Relaxed structures from a DFT study of these cases:
- a 2-atom In cluster on Si(111), with one H on each top Si atom
- a single In adatom on Si(111), with one H on each top Si atom
- a 3-atom In cluster on Si(111), with one H on each top Si atom
- a 4-atom In cluster on Si(111), with one H on each top Si atom
- a 5-atom In cluster on Si(111), with one H on each top Si atom
- a 6-atom In cluster on Si(111), with one H on each top Si atom

They can include metastable forms and reference structures, such as a clean host or a free molecule. Learned potentials proposed many of the starting structures, and made any amorphous part.

A slab (H18In5Si54, net moment 1 μB), relaxed in r2SCAN+rVV10 with the first 27 atoms held:
77
Lattice="11.531 0 0 -5.7655 9.9861 0 0 0 28.5" pbc="T T F"
H 1.922 1.11 2
H 5.766 1.11 2
H 9.609 1.11 2
H 0 4.438 2
H 3.844 4.438 2
H 7.687 4.438 2
H -1.922 7.767 2
H 1.922 7.767 2
H 5.766 7.767 2
Si 1.922 1.11 3.496
Si 5.766 1.11 3.496
Si 9.609 1.11 3.496
Si 0 4.438 3.496
Si 3.844 4.438 3.496
Si 7.687 4.438 3.496
Si -1.922 7.767 3.496
Si 1.922 7.767 3.496
Si 5.766 7.767 3.496
Si 0 0 4.28
Si 3.844 0 4.28
Si 7.687 0 4.28
Si -1.922 3.329 4.28
Si 1.922 3.329 4.28
Si 5.766 3.329 4.28
Si -3.844 6.657 4.28
Si 0 6.657 4.28
Si 3.844 6.657 4.28
Si 3.842 0.001 6.631
Si 7.687 0.005 6.625
Si -1.923 3.33 6.633
Si 1.924 3.326 6.63
Si 5.771 3.331 6.63
Si -0.006 6.654 6.628
Si 3.846 6.655 6.615
Si 7.689 6.653 6.632
Si -5.763 9.985 6.63
Si 0.001 2.219 7.419
Si 3.848 2.22 7.418
Si 7.69 2.219 7.424
Si -1.922 5.544 7.434
Si 1.924 5.551 7.395
Si 5.76 5.551 7.407
Si -3.843 8.872 7.42
Si 0.002 8.875 7.406
Si 3.841 8.872 7.394
Si 5.78 5.54 9.748
Si 1.933 5.551 9.74
Si 3.846 8.867 9.738
Si 0.012 2.211 9.78
Si 3.844 2.224 9.773
Si 7.686 2.272 9.783
Si -1.965 5.518 9.797
Si -3.849 8.871 9.776
Si 0.007 8.872 9.758
Si 1.933 1.102 10.543
Si 5.779 1.113 10.498
Si 9.599 1.103 10.479
Si 0.008 4.446 10.489
Si 3.852 4.449 10.52
Si -1.916 7.752 10.5
Si 1.927 7.764 10.518
Si 5.757 7.755 10.522
Si 7.65 4.455 10.637
H 9.625 0.976 11.998
H 1.931 1.109 12.04
H 5.762 1.085 12.018
H 0.151 4.476 12.006
H 3.84 4.458 12.018
H -1.891 7.78 12.021
H 1.932 7.762 12.016
H 5.736 7.763 12.019
H 9.473 3.493 12.811
In 7.493 4.391 13.271
In 9.265 1.849 14.027
In -0.66 4.333 14.114
In -2.538 6.789 14.103
In 6.093 1.904 14.269

A slab (H18In5Si54, net moment 1 μB), relaxed in r2SCAN+rVV10 with the first 27 atoms held:
77
Lattice="11.531 0 0 -5.7655 9.9861 0 0 0 28.5" pbc="T T F"
H 1.922 1.11 2
H 5.766 1.11 2
H 9.609 1.11 2
H 0 4.438 2
H 3.844 4.438 2
H 7.687 4.438 2
H -1.922 7.767 2
H 1.922 7.767 2
H 5.766 7.767 2
Si 1.922 1.11 3.496
Si 5.766 1.11 3.496
Si 9.609 1.11 3.496
Si 0 4.438 3.496
Si 3.844 4.438 3.496
Si 7.687 4.438 3.496
Si -1.922 7.767 3.496
Si 1.922 7.767 3.496
Si 5.766 7.767 3.496
Si 0 0 4.28
Si 3.844 0 4.28
Si 7.687 0 4.28
Si -1.922 3.329 4.28
Si 1.922 3.329 4.28
Si 5.766 3.329 4.28
Si -3.844 6.657 4.28
Si 0 6.657 4.28
Si 3.844 6.657 4.28
Si -1.922 3.332 6.614
Si 1.921 3.33 6.628
Si 5.765 3.33 6.628
Si 0.005 6.662 6.63
Si 3.844 6.654 6.633
Si 7.683 6.662 6.63
Si -5.764 9.983 6.632
Si -1.922 9.973 6.629
Si 1.92 9.982 6.632
Si -0.005 2.221 7.397
Si 3.843 2.206 7.392
Si 7.692 2.221 7.394
Si -1.922 5.549 7.386
Si 1.921 5.547 7.425
Si 5.766 5.548 7.425
Si -3.844 8.878 7.438
Si 0.001 8.878 7.439
Si 3.844 8.873 7.417
Si -0.017 2.231 9.739
Si 3.843 2.197 9.739
Si 7.704 2.231 9.735
Si -1.921 5.553 9.722
Si 1.91 5.549 9.784
Si 5.779 5.55 9.783
Si -3.844 8.877 9.803
Si 0 8.877 9.805
Si 3.844 8.873 9.769
Si 1.901 1.133 10.51
Si 5.786 1.135 10.508
Si 9.607 1.109 10.515
Si -0.021 4.44 10.517
Si 3.845 4.414 10.464
Si 7.709 4.44 10.515
Si -1.922 7.748 10.542
Si 1.929 7.768 10.552
Si 5.759 7.769 10.552
H 9.602 1.113 12.01
H 1.836 1.234 12.02
H 5.857 1.244 12.017
H 3.849 4.205 11.968
H -0.048 4.43 12.014
H 7.735 4.427 12.013
H -1.924 7.637 12.031
H 1.937 7.769 12.048
H 5.754 7.771 12.048
In 3.864 0.42 13.486
In 3.832 5.144 13.945
In 1.773 3.019 14.237
In 5.915 3.039 14.241
In 3.849 1.845 15.947

A slab (H18In5Si54, net moment 1 μB), relaxed in r2SCAN+rVV10 with the first 27 atoms held:
77
Lattice="11.531 0 0 -5.7655 9.9861 0 0 0 28.5" pbc="T T F"
H 1.922 1.11 2
H 5.766 1.11 2
H 9.609 1.11 2
H 0 4.438 2
H 3.844 4.438 2
H 7.687 4.438 2
H -1.922 7.767 2
H 1.922 7.767 2
H 5.766 7.767 2
Si 1.922 1.11 3.496
Si 5.766 1.11 3.496
Si 9.609 1.11 3.496
Si 0 4.438 3.496
Si 3.844 4.438 3.496
Si 7.687 4.438 3.496
Si -1.922 7.767 3.496
Si 1.922 7.767 3.496
Si 5.766 7.767 3.496
Si 0 0 4.28
Si 3.844 0 4.28
Si 7.687 0 4.28
Si -1.922 3.329 4.28
Si 1.922 3.329 4.28
Si 5.766 3.329 4.28
Si -3.844 6.657 4.28
Si 0 6.657 4.28
Si 3.844 6.657 4.28
Si -1.925 3.335 6.632
Si 1.922 3.33 6.628
Si 5.767 3.33 6.632
Si -3.841 6.652 6.631
Si -0.007 6.66 6.636
Si 3.843 6.654 6.631
Si -1.914 9.983 6.626
Si 1.917 9.985 6.633
Si 5.764 9.984 6.61
Si -0.002 2.212 7.386
Si 3.845 2.216 7.407
Si 7.687 2.219 7.419
Si -1.921 5.549 7.446
Si 5.766 5.548 7.424
Si 1.915 5.55 7.415
Si -3.846 8.88 7.378
Si 0.001 8.875 7.441
Si 3.847 8.878 7.395
Si 0 2.196 9.724
Si -3.844 8.883 9.711
Si 3.863 8.882 9.737
Si 3.843 2.204 9.758
Si 7.69 2.217 9.772
Si -1.92 5.55 9.816
Si 1.909 5.55 9.777
Si 5.775 5.556 9.783
Si -0.003 8.877 9.81
Si 1.916 1.1 10.506
Si 5.768 1.118 10.546
Si 9.616 1.105 10.517
Si 0.005 4.398 10.517
Si 3.837 4.435 10.479
Si -1.949 7.784 10.542
Si 1.95 7.775 10.511
Si 5.782 7.785 10.511
Si 7.686 4.43 10.552
H 1.901 1.094 12.003
H 5.759 1.136 12.042
H 9.639 1.098 12.013
H 0.06 4.224 12.016
H 3.758 4.365 11.994
H 7.674 4.42 12.048
H 2.106 7.827 12.024
H 5.803 7.818 12.006
H -2.094 7.874 12.026
In 0.237 6.505 13.26
In 4.456 5.057 14.04
In 3.222 7.726 14.236
In 1.842 3.746 14.489
In 1.262 6.241 15.889

A slab (H18In5Si54, net moment 1 μB), relaxed in r2SCAN+rVV10 with the first 27 atoms held:
77
Lattice="11.531 0 0 -5.7655 9.9861 0 0 0 28.5" pbc="T T F"
H 1.922 1.11 2
H 5.766 1.11 2
H 9.609 1.11 2
H 0 4.438 2
H 3.844 4.438 2
H 7.687 4.438 2
H -1.922 7.767 2
H 1.922 7.767 2
H 5.766 7.767 2
Si 1.922 1.11 3.496
Si 5.766 1.11 3.496
Si 9.609 1.11 3.496
Si 0 4.438 3.496
Si 3.844 4.438 3.496
Si 7.687 4.438 3.496
Si -1.922 7.767 3.496
Si 1.922 7.767 3.496
Si 5.766 7.767 3.496
Si 0 0 4.28
Si 3.844 0 4.28
Si 7.687 0 4.28
Si -1.922 3.329 4.28
Si 1.922 3.329 4.28
Si 5.766 3.329 4.28
Si -3.844 6.657 4.28
Si 0 6.657 4.28
Si 3.844 6.657 4.28
Si 7.686 -0.001 6.617
Si -1.922 3.336 6.629
Si 1.923 3.33 6.631
Si 5.763 3.328 6.631
Si -3.842 6.658 6.633
Si -0.004 6.658 6.632
Si 3.843 6.655 6.63
Si -5.761 9.984 6.626
Si -1.922 9.982 6.63
Si -0.002 2.218 7.403
Si 3.843 2.216 7.418
Si 7.689 2.216 7.398
Si -1.925 5.55 7.433
Si 1.919 5.55 7.418
Si 5.767 5.547 7.42
Si -3.844 8.875 7.423
Si 0.006 8.88 7.406
Si 3.842 8.88 7.394
Si 7.686 2.209 9.745
Si -0.013 8.867 9.748
Si 3.836 8.88 9.74
Si -0.006 2.214 9.754
Si 3.849 2.217 9.774
Si 5.756 5.541 9.782
Si -1.922 5.6 9.797
Si 1.924 5.556 9.774
Si -3.795 8.851 9.783
Si 1.918 1.096 10.496
Si 5.771 1.097 10.521
Si 9.607 1.107 10.518
Si -0.01 4.439 10.493
Si 3.834 4.433 10.543
Si 7.694 4.43 10.494
Si 1.917 7.78 10.523
Si 5.768 7.779 10.479
Si -1.886 7.791 10.639
H 1.895 1.131 12.015
H 5.782 1.101 12.02
H 9.607 1.103 12.016
H 7.653 4.303 12.01
H 0.004 4.406 12.015
H 3.835 4.433 12.04
H 1.933 7.792 12.02
H 5.649 7.812 11.998
H -3.604 6.721 12.838
In -1.871 7.998 13.27
In 6.606 7.75 14.03
In 7.907 5.08 14.146
In -0.568 5.484 14.08
In 2.462 0.487 14.267

A slab (H18In5Si54, net moment 1 μB), relaxed in r2SCAN+rVV10 with the first 27 atoms held:
77
Lattice="11.531 0 0 -5.7655 9.9861 0 0 0 28.5" pbc="T T F"
H 1.922 1.11 2
H 5.766 1.11 2
H 9.609 1.11 2
H 0 4.438 2
H 3.844 4.438 2
H 7.687 4.438 2
H -1.922 7.767 2
H 1.922 7.767 2
H 5.766 7.767 2
Si 1.922 1.11 3.496
Si 5.766 1.11 3.496
Si 9.609 1.11 3.496
Si 0 4.438 3.496
Si 3.844 4.438 3.496
Si 7.687 4.438 3.496
Si -1.922 7.767 3.496
Si 1.922 7.767 3.496
Si 5.766 7.767 3.496
Si 0 0 4.28
Si 3.844 0 4.28
Si 7.687 0 4.28
Si -1.922 3.329 4.28
Si 1.922 3.329 4.28
Si 5.766 3.329 4.28
Si -3.844 6.657 4.28
Si 0 6.657 4.28
Si 3.844 6.657 4.28
Si 3.841 0.001 6.634
Si 7.685 0 6.63
Si 11.525 0.004 6.631
Si 1.917 3.328 6.637
Si 5.759 3.329 6.633
Si 9.607 3.327 6.635
Si -0.004 6.66 6.634
Si 3.84 6.661 6.631
Si 7.681 6.657 6.632
Si -0.007 2.22 7.439
Si 3.837 2.221 7.432
Si 7.679 2.22 7.422
Si -1.93 5.548 7.423
Si 5.755 5.55 7.426
Si 1.917 5.552 7.422
Si -3.853 8.879 7.418
Si -0.003 8.881 7.427
Si 3.838 8.88 7.428
Si -0.011 2.213 9.804
Si 3.832 2.222 9.788
Si 7.669 2.216 9.775
Si -1.945 5.547 9.78
Si 1.921 5.56 9.776
Si 5.745 5.551 9.782
Si -3.864 8.885 9.768
Si -0.005 8.886 9.781
Si 3.827 8.88 9.785
Si 7.66 4.435 10.538
Si -0.009 4.451 10.516
Si -1.94 7.779 10.506
Si 5.75 7.772 10.544
Si 1.916 1.107 10.564
Si 5.749 1.115 10.565
Si 9.583 1.113 10.56
Si 3.826 4.44 10.562
Si 1.905 7.774 10.564
H 7.625 4.419 12.049
H -0.005 4.536 12.034
H -1.978 7.74 12.017
H 1.926 1.086 12.06
H 5.754 1.11 12.063
H 9.562 1.113 12.06
H 3.817 4.449 12.058
H 1.903 7.771 12.059
H 5.76 7.771 12.051
In -0.19 3 13.934
In 7.197 7.13 14.345
In -1.809 8.614 14.251
In -0.683 5.978 14.382
In 8.343 4.538 14.513

A slab (H18In5Si54, net moment 1 μB), relaxed in r2SCAN+rVV10 with the first 27 atoms held:
77
Lattice="11.531 0 0 -5.7655 9.9861 0 0 0 28.5" pbc="T T F"
H 1.922 1.11 2
H 5.766 1.11 2
H 9.609 1.11 2
H 0 4.438 2
H 3.844 4.438 2
H 7.687 4.438 2
H -1.922 7.767 2
H 1.922 7.767 2
H 5.766 7.767 2
Si 1.922 1.11 3.496
Si 5.766 1.11 3.496
Si 9.609 1.11 3.496
Si 0 4.438 3.496
Si 3.844 4.438 3.496
Si 7.687 4.438 3.496
Si -1.922 7.767 3.496
Si 1.922 7.767 3.496
Si 5.766 7.767 3.496
Si 0 0 4.28
Si 3.844 0 4.28
Si 7.687 0 4.28
Si -1.922 3.329 4.28
Si 1.922 3.329 4.28
Si 5.766 3.329 4.28
Si -3.844 6.657 4.28
Si 0 6.657 4.28
Si 3.844 6.657 4.28
Si 7.685 0.001 6.627
Si 1.921 3.336 6.633
Si 5.77 3.326 6.624
Si 9.607 3.33 6.628
Si -3.842 6.659 6.625
Si 0.006 6.652 6.634
Si 3.841 6.65 6.634
Si -5.761 9.985 6.623
Si -1.927 9.982 6.62
Si -0.001 2.217 7.401
Si 3.844 2.214 7.388
Si 7.688 2.217 7.418
Si -1.922 5.55 7.41
Si 5.772 5.546 7.404
Si -3.845 8.875 7.414
Si -0.006 8.876 7.398
Si 3.847 8.877 7.394
Si 1.922 5.549 7.457
Si -0.003 2.208 9.748
Si 3.845 2.202 9.73
Si -0.022 8.884 9.744
Si 3.851 8.887 9.742
Si 7.685 2.217 9.771
Si 1.923 5.543 9.845
Si 5.778 5.541 9.759
Si -1.934 5.553 9.761
Si -3.842 8.874 9.768
Si 1.923 1.116 10.508
Si 5.761 1.108 10.527
Si 9.609 1.109 10.532
Si -0.022 4.422 10.504
Si 3.866 4.414 10.493
Si 7.691 4.433 10.541
Si -1.924 7.765 10.539
Si 1.917 7.799 10.475
Si 5.756 7.759 10.501
H 1.936 1.13 12.025
H 5.739 1.097 12.023
H 9.623 1.094 12.028
H 3.998 4.198 12.002
H -0.148 4.31 12.02
H 7.687 4.442 12.036
H -1.916 7.772 12.034
H 5.773 7.791 12.019
H 1.937 7.993 11.985
In 3.768 4.953 13.96
In 1.806 7.261 14.001
In 0.369 4.762 14.096
In 2.203 2.371 14.201
In 5.023 7.741 14.256

A slab (H18In5Si54, net moment 1 μB), relaxed in r2SCAN+rVV10 with the first 27 atoms held:
77
Lattice="11.531 0 0 -5.7655 9.9861 0 0 0 28.5" pbc="T T F"
H 1.922 1.11 2
H 5.766 1.11 2
H 9.609 1.11 2
H 0 4.438 2
H 3.844 4.438 2
H 7.687 4.438 2
H -1.922 7.767 2
H 1.922 7.767 2
H 5.766 7.767 2
Si 1.922 1.11 3.496
Si 5.766 1.11 3.496
Si 9.609 1.11 3.496
Si 0 4.438 3.496
Si 3.844 4.438 3.496
Si 7.687 4.438 3.496
Si -1.922 7.767 3.496
Si 1.922 7.767 3.496
Si 5.766 7.767 3.496
Si 0 0 4.28
Si 3.844 0 4.28
Si 7.687 0 4.28
Si -1.922 3.329 4.28
Si 1.922 3.329 4.28
Si 5.766 3.329 4.28
Si -3.844 6.657 4.28
Si 0 6.657 4.28
Si 3.844 6.657 4.28
Si 3.844 0 6.63
Si 11.528 0.002 6.628
Si -1.92 3.325 6.63
Si 1.921 3.327 6.632
Si 5.763 3.328 6.629
Si 0 6.658 6.63
Si 3.844 6.66 6.627
Si 7.685 6.656 6.628
Si 1.922 9.985 6.626
Si 0 2.217 7.425
Si 3.843 2.218 7.417
Si 7.686 2.217 7.407
Si -1.923 5.545 7.408
Si 1.924 5.549 7.408
Si 5.762 5.547 7.411
Si -3.847 8.877 7.404
Si 0.002 8.877 7.414
Si 3.843 8.878 7.415
Si 0.002 2.208 9.787
Si 3.843 2.218 9.77
Si 7.683 2.214 9.757
Si -1.933 5.543 9.761
Si 5.756 5.548 9.762
Si 1.932 5.555 9.757
Si -3.854 8.879 9.75
Si 0.006 8.88 9.765
Si 3.838 8.876 9.768
Si 1.931 1.101 10.539
Si 5.764 1.11 10.533
Si 9.599 1.108 10.533
Si 0.005 4.444 10.49
Si 3.84 4.435 10.535
Si 7.674 4.431 10.51
Si -1.927 7.772 10.479
Si 1.92 7.766 10.536
Si 5.763 7.766 10.517
H 1.943 1.076 12.035
H 5.773 1.11 12.03
H 9.58 1.106 12.032
H 3.835 4.443 12.031
H 7.645 4.42 12.02
H 0.01 4.53 12.007
H -1.964 7.727 11.992
H 1.919 7.761 12.032
H 5.778 7.763 12.025
In -0.153 2.994 13.903
In -1.777 8.599 14.206
In 7.237 7.1 14.292
In -0.667 5.954 14.372
In 8.365 4.505 14.515

A slab (H18In5Si54, net moment 0.9 μB), relaxed in PBEsol with the first 27 atoms held:
77
Lattice="11.531 0 0 -5.7655 9.9861 0 0 0 28.5" pbc="T T F"
H 1.922 1.11 2
H 5.766 1.11 2
H 9.609 1.11 2
H 0 4.438 2
H 3.844 4.438 2
H 7.687 4.438 2
H -1.922 7.767 2
H 1.922 7.767 2
H 5.766 7.767 2
Si 1.922 1.11 3.496
Si 5.766 1.11 3.496
Si 9.609 1.11 3.496
Si 0 4.438 3.496
Si 3.844 4.438 3.496
Si 7.687 4.438 3.496
Si -1.922 7.767 3.496
Si 1.922 7.767 3.496
Si 5.766 7.767 3.496
Si 0 0 4.28
Si 3.844 0 4.28
Si 7.687 0 4.28
Si -1.922 3.329 4.28
Si 1.922 3.329 4.28
Si 5.766 3.329 4.28
Si -3.844 6.657 4.28
Si 0 6.657 4.28
Si 3.844 6.657 4.28
Si -0.002 0.007 6.626
Si 3.845 0 6.625
Si -1.917 3.32 6.628
Si 1.917 3.324 6.629
Si 5.762 3.326 6.624
Si 0 6.659 6.624
Si 3.845 6.662 6.621
Si 7.683 6.656 6.621
Si 1.923 9.984 6.623
Si 0 2.219 7.434
Si 3.842 2.218 7.404
Si 7.686 2.216 7.396
Si -1.924 5.543 7.384
Si 1.925 5.549 7.387
Si 5.762 5.547 7.394
Si -3.847 8.876 7.385
Si 0.002 8.876 7.403
Si 3.846 8.879 7.409
Si 7.678 2.209 9.743
Si -1.941 5.542 9.729
Si 1.939 5.561 9.729
Si 5.754 5.551 9.739
Si -3.856 8.88 9.726
Si 0.003 2.213 9.807
Si 3.845 2.219 9.751
Si 0.009 8.878 9.75
Si 3.838 8.874 9.762
Si -1.93 7.767 10.439
Si 1.94 1.097 10.525
Si 5.76 1.106 10.518
Si 9.592 1.107 10.518
Si 3.841 4.436 10.511
Si 7.671 4.432 10.479
Si 0.005 4.466 10.462
Si 1.918 7.763 10.52
Si 5.77 7.764 10.496
H 1.97 1.053 12.036
H 5.76 1.093 12.028
H 9.559 1.102 12.036
H 7.62 4.442 12.018
H 3.835 4.452 12.019
H 0.022 4.711 12.008
H -2.005 7.632 11.984
H 1.904 7.745 12.029
H 5.832 7.741 12.03
In -0.174 2.855 13.378
In -4.128 7.179 13.971
In -1.538 8.524 13.987
In -0.582 5.788 14.109
In 8.352 4.506 14.264

A slab (H18In5Si54, net moment 1 μB), relaxed in rev-vdW-DF2 with the first 27 atoms held:
77
Lattice="11.531 0 0 -5.7655 9.9861 0 0 0 28.5" pbc="T T F"
H 1.922 1.11 2
H 5.766 1.11 2
H 9.609 1.11 2
H 0 4.438 2
H 3.844 4.438 2
H 7.687 4.438 2
H -1.922 7.767 2
H 1.922 7.767 2
H 5.766 7.767 2
Si 1.922 1.11 3.496
Si 5.766 1.11 3.496
Si 9.609 1.11 3.496
Si 0 4.438 3.496
Si 3.844 4.438 3.496
Si 7.687 4.438 3.496
Si -1.922 7.767 3.496
Si 1.922 7.767 3.496
Si 5.766 7.767 3.496
Si 0 0 4.28
Si 3.844 0 4.28
Si 7.687 0 4.28
Si -1.922 3.329 4.28
Si 1.922 3.329 4.28
Si 5.766 3.329 4.28
Si -3.844 6.657 4.28
Si 0 6.657 4.28
Si 3.844 6.657 4.28
Si 3.844 -0.001 6.638
Si 11.529 0.002 6.635
Si 1.921 3.327 6.64
Si 5.763 3.327 6.637
Si 9.61 3.324 6.637
Si 0 6.658 6.637
Si 3.844 6.66 6.635
Si 7.684 6.655 6.635
Si 1.921 9.985 6.633
Si 0 2.217 7.439
Si 3.843 2.218 7.434
Si 7.686 2.216 7.424
Si -1.924 5.545 7.421
Si 1.923 5.55 7.425
Si 5.761 5.547 7.428
Si -3.848 8.876 7.421
Si 0.002 8.877 7.432
Si 3.843 8.878 7.432
Si 0.002 2.209 9.806
Si 3.844 2.217 9.794
Si 7.683 2.213 9.782
Si -1.936 5.543 9.779
Si 5.755 5.548 9.785
Si 1.93 5.555 9.782
Si -3.853 8.876 9.773
Si 0.004 8.878 9.79
Si 3.837 8.876 9.793
Si 0.001 4.445 10.521
Si 7.674 4.431 10.543
Si -1.928 7.768 10.518
Si 5.762 7.766 10.548
Si 1.93 1.099 10.565
Si 5.764 1.108 10.566
Si 9.6 1.109 10.563
Si 3.839 4.436 10.567
Si 1.919 7.766 10.568
H -0.008 4.525 12.048
H -1.968 7.712 12.044
H 1.936 1.079 12.073
H 5.772 1.107 12.074
H 9.587 1.109 12.074
H 3.834 4.444 12.074
H 7.648 4.426 12.062
H 1.918 7.759 12.075
H 5.775 7.763 12.066
In -0.056 2.929 13.985
In -1.771 8.634 14.302
In 7.18 7.157 14.391
In -0.688 5.911 14.468
In 8.283 4.488 14.625

A slab (H18In5Si54, net moment 1 μB), relaxed in PBEsol with the first 27 atoms held:
77
Lattice="11.531 0 0 -5.7655 9.9861 0 0 0 28.5" pbc="T T F"
H 1.922 1.11 2
H 5.766 1.11 2
H 9.609 1.11 2
H 0 4.438 2
H 3.844 4.438 2
H 7.687 4.438 2
H -1.922 7.767 2
H 1.922 7.767 2
H 5.766 7.767 2
Si 1.922 1.11 3.496
Si 5.766 1.11 3.496
Si 9.609 1.11 3.496
Si 0 4.438 3.496
Si 3.844 4.438 3.496
Si 7.687 4.438 3.496
Si -1.922 7.767 3.496
Si 1.922 7.767 3.496
Si 5.766 7.767 3.496
Si 0 0 4.28
Si 3.844 0 4.28
Si 7.687 0 4.28
Si -1.922 3.329 4.28
Si 1.922 3.329 4.28
Si 5.766 3.329 4.28
Si -3.844 6.657 4.28
Si 0 6.657 4.28
Si 3.844 6.657 4.28
Si -1.925 3.336 6.629
Si 1.922 3.329 6.624
Si 5.768 3.331 6.628
Si -3.841 6.651 6.63
Si -0.009 6.66 6.632
Si 3.843 6.652 6.626
Si -5.763 9.982 6.607
Si -1.915 9.979 6.622
Si 1.917 9.984 6.629
Si -0.002 2.211 7.376
Si 3.845 2.214 7.394
Si 7.688 2.218 7.41
Si -1.921 5.547 7.444
Si 5.765 5.548 7.422
Si 1.914 5.55 7.405
Si -3.844 8.878 7.38
Si 0.001 8.874 7.433
Si 3.849 8.877 7.38
Si 0.001 2.188 9.711
Si 3.843 2.198 9.739
Si -3.841 8.878 9.716
Si 3.872 8.883 9.716
Si 7.69 2.215 9.758
Si -1.919 5.545 9.813
Si 1.91 5.549 9.765
Si 5.773 5.554 9.778
Si 0 8.876 9.798
Si 1.918 1.1 10.496
Si 5.768 1.117 10.527
Si 9.615 1.101 10.5
Si 0.01 4.394 10.502
Si 3.833 4.429 10.463
Si 7.683 4.425 10.54
Si -1.937 7.777 10.541
Si 1.955 7.776 10.484
Si 5.78 7.781 10.506
H 1.906 1.123 12.008
H 5.757 1.137 12.034
H 9.636 1.084 12.008
H 0.088 4.196 12.021
H 3.701 4.304 11.996
H 7.661 4.414 12.049
H 2.147 7.847 12.018
H 5.767 7.804 12.017
H -2.063 7.858 12.043
In 0.25 6.507 12.95
In 4.424 5.148 13.886
In 3.18 7.8 14.085
In 1.811 3.802 14.251
In 1.156 6.287 15.636

A slab (H18In5Si54, net moment 1 μB), relaxed in rev-vdW-DF2 with the first 27 atoms held:
77
Lattice="11.531 0 0 -5.7655 9.9861 0 0 0 28.5" pbc="T T F"
H 1.922 1.11 2
H 5.766 1.11 2
H 9.609 1.11 2
H 0 4.438 2
H 3.844 4.438 2
H 7.687 4.438 2
H -1.922 7.767 2
H 1.922 7.767 2
H 5.766 7.767 2
Si 1.922 1.11 3.496
Si 5.766 1.11 3.496
Si 9.609 1.11 3.496
Si 0 4.438 3.496
Si 3.844 4.438 3.496
Si 7.687 4.438 3.496
Si -1.922 7.767 3.496
Si 1.922 7.767 3.496
Si 5.766 7.767 3.496
Si 0 0 4.28
Si 3.844 0 4.28
Si 7.687 0 4.28
Si -1.922 3.329 4.28
Si 1.922 3.329 4.28
Si 5.766 3.329 4.28
Si -3.844 6.657 4.28
Si 0 6.657 4.28
Si 3.844 6.657 4.28
Si -1.925 3.335 6.64
Si 1.922 3.328 6.635
Si 5.767 3.33 6.639
Si -3.84 6.652 6.638
Si -0.007 6.66 6.643
Si 3.843 6.654 6.638
Si -1.914 9.982 6.633
Si 1.917 9.985 6.641
Si 5.763 9.984 6.618
Si -0.002 2.212 7.404
Si 3.846 2.214 7.423
Si 7.688 2.219 7.436
Si 1.915 5.55 7.427
Si 5.767 5.549 7.439
Si -3.846 8.88 7.393
Si 3.847 8.877 7.412
Si -1.921 5.548 7.462
Si 0.002 8.874 7.458
Si -3.847 8.884 9.733
Si 0 2.198 9.75
Si 3.844 2.202 9.779
Si 7.69 2.217 9.797
Si -1.918 5.549 9.839
Si 1.911 5.549 9.793
Si 5.777 5.556 9.803
Si -0.001 8.876 9.834
Si 3.86 8.881 9.763
Si 1.916 1.1 10.538
Si 9.615 1.105 10.549
Si 0.01 4.402 10.548
Si 3.838 4.433 10.507
Si 1.949 7.77 10.547
Si 5.781 7.784 10.542
Si 5.768 1.117 10.578
Si 7.687 4.43 10.582
Si -1.951 7.785 10.567
H 1.903 1.093 12.047
H 3.759 4.372 12.032
H 5.8 7.815 12.048
H 5.758 1.137 12.085
H 9.639 1.098 12.057
H 0.073 4.244 12.06
H 7.673 4.423 12.09
H 2.099 7.799 12.071
H -2.086 7.869 12.064
In 0.159 6.516 13.369
In 4.477 5.028 14.121
In 3.239 7.758 14.31
In 1.812 3.694 14.566
In 1.25 6.239 16.015

A slab (H18In6Si54), relaxed in r2SCAN+rVV10 with the first 27 atoms held:
78
Lattice="11.531 0 0 -5.7655 9.9861 0 0 0 28.5" pbc="T T F"
H 1.922 1.11 2
H 5.766 1.11 2
H 9.609 1.11 2
H 0 4.438 2
H 3.844 4.438 2
H 7.687 4.438 2
H -1.922 7.767 2
H 1.922 7.767 2
H 5.766 7.767 2
Si 1.922 1.11 3.496
Si 5.766 1.11 3.496
Si 9.609 1.11 3.496
Si 0 4.438 3.496
Si 3.844 4.438 3.496
Si 7.687 4.438 3.496
Si -1.922 7.767 3.496
Si 1.922 7.767 3.496
Si 5.766 7.767 3.496
Si 0 0 4.28
Si 3.844 0 4.28
Si 7.687 0 4.28
Si -1.922 3.329 4.28
Si 1.922 3.329 4.28
Si 5.766 3.329 4.28
Si -3.844 6.657 4.28
Si 0 6.657 4.28
Si 3.844 6.657 4.28
Si 7.679 0 6.636
Si 1.913 3.335 6.632
Si 5.769 3.342 6.633
Si 9.607 3.329 6.631
Si -0.001 6.654 6.634
Si 3.835 6.655 6.639
Si 7.681 6.66 6.632
Si -1.928 9.981 6.627
Si 5.757 9.984 6.635
Si -0.007 2.219 7.428
Si 3.841 2.221 7.385
Si 7.683 2.223 7.427
Si -1.93 5.549 7.42
Si 1.913 5.548 7.449
Si 5.76 5.561 7.444
Si -3.852 8.882 7.426
Si -0.011 8.875 7.428
Si 3.832 8.876 7.43
Si 3.836 2.224 9.727
Si -0.015 2.218 9.786
Si 7.685 2.214 9.788
Si -1.93 5.54 9.774
Si 1.908 5.54 9.818
Si 5.75 5.558 9.811
Si -3.851 8.865 9.777
Si -0.016 8.855 9.789
Si 3.826 8.875 9.784
Si 1.929 1.113 10.507
Si 5.74 1.11 10.506
Si 3.833 4.417 10.546
Si 7.67 4.437 10.548
Si 9.598 1.102 10.571
Si -0.021 4.432 10.571
Si -1.943 7.75 10.558
Si 1.911 7.765 10.57
Si 5.75 7.787 10.56
H 1.898 1.209 12.038
H 5.697 1.185 12.043
H 9.594 1.106 12.067
H 3.928 4.001 12.055
H -0.042 4.419 12.07
H 7.717 4.415 12.065
H -1.957 7.736 12.057
H 1.884 7.791 12.065
H 5.767 7.82 12.053
In 3.88 5.689 13.489
In 5.434 2.61 13.937
In 2.33 3.19 13.867
In -0.021 9.565 13.905
In 2.717 0.236 13.966
In 6.915 5.298 14.148
